Relaxed structures: amorphous Si77Ca23 oxide

A learned potential made each cell by melting and quenching, and DFT then relaxed it at 0 K.

A cell of the glass, with its volume free (Ca9O65Si28), relaxed in r2SCAN+rVV10:
102
Lattice="11.4794 0 0 0 11.4794 0 0 0 11.4794" pbc="T T T"
O 11.453 3.655 0.093
Ca 11.074 10.861 0.113
O 0.082 6.165 0.386
O 7.486 9.42 0.441
Si 3.566 3.506 0.472
O 4.987 4.297 0.473
O 7.678 0.649 0.637
O 2.374 4.589 0.609
O 6.405 6.496 0.794
O 2.623 7.752 0.812
Si 0.791 4.819 0.891
Si 8.805 8.509 0.921
Si 9.012 1.52 1.03
O 1.471 10.172 0.976
O 9.431 5.249 1.076
Si 6.988 10.754 1.252
O 5.409 11.091 1.273
O 9.894 9.542 1.444
O 3.727 2.315 1.514
Ca 3.208 0.059 1.599
O 8.249 2.869 1.619
Si 2.042 8.911 1.812
O 10.035 0.817 2.006
Si 8.738 4.342 2.164
O 8.285 7.606 2.197
Ca 5.811 1.879 2.293
Si 7.038 6.594 2.27
O 0.663 4.622 2.496
O 7.4 5.078 2.741
O 0.882 8.183 2.685
O 3.212 9.508 2.745
O 7.351 10.662 2.841
O 6.002 7.235 3.346
O 9.719 4.085 3.434
Ca 5.282 9.667 3.355
Ca 9.506 10.67 3.446
O 4.197 0.726 3.712
Si 11.094 4.877 3.692
O 10.83 6.447 3.931
Si 0.237 7.792 4.079
O 2.581 2.997 4.404
O 5.144 2.97 4.496
O 10.684 8.957 4.587
Si 3.839 1.96 4.656
O 0.308 4.289 5.04
Si 5.876 7.114 5.008
O 1.367 7.651 5.218
O 5.308 5.614 5.299
O 5.109 8.486 5.317
Si 1.861 4.03 5.423
O 7.284 3.862 5.526
Si 5.665 4.062 5.669
O 2.558 5.436 5.724
O 7.369 7.153 5.659
O 9.411 10.736 5.931
Si 10.23 9.388 6.127
O 3.474 1.367 6.188
Si 2.069 6.834 6.446
O 0.826 0.768 6.486
O 9.23 5.445 6.484
O 9.617 2.877 6.579
Si 8.466 3.949 6.608
Ca 3.648 9.633 6.554
Si 8.462 6.878 6.805
O 9.5 8.101 6.814
O 1.715 3.275 6.867
Si 2 1.655 6.967
O 5.079 3.527 7.035
O 0.118 9.611 6.97
O 3.135 7.694 7.191
Ca 10.299 0.912 7.403
O 0.866 6.432 7.539
Ca 11.117 4.394 7.651
O 7.798 3.993 8.113
Ca 4.866 1.776 8.203
O 7.809 6.628 8.274
O 4.556 10.875 8.372
O 2.504 1.514 8.515
Si 0.473 9.915 8.524
O 2.091 10.216 8.522
O 11.146 2.684 9.003
Si 0.654 6.982 9.103
Si 7.744 5.245 9.16
O 11.076 11.05 9.208
O 0.218 8.519 9.311
Si 3.456 10.389 9.43
O 10.926 6.014 9.547
O 6.338 5.144 9.926
O 2.053 6.821 9.861
Si 2.425 1.492 10.125
O 8.906 5.075 10.236
O 3.656 9.022 10.239
O 3.213 0.128 10.548
O 3.359 2.78 10.463
Si 11.171 2.446 10.557
O 4.378 6.581 10.708
Si 3.139 7.575 10.78
O 1.004 1.437 10.888
O 9.815 1.7 11.082
Si 10.016 6.015 11.105
Si 5.541 5.647 11.219
O 9.33 7.52 11.221
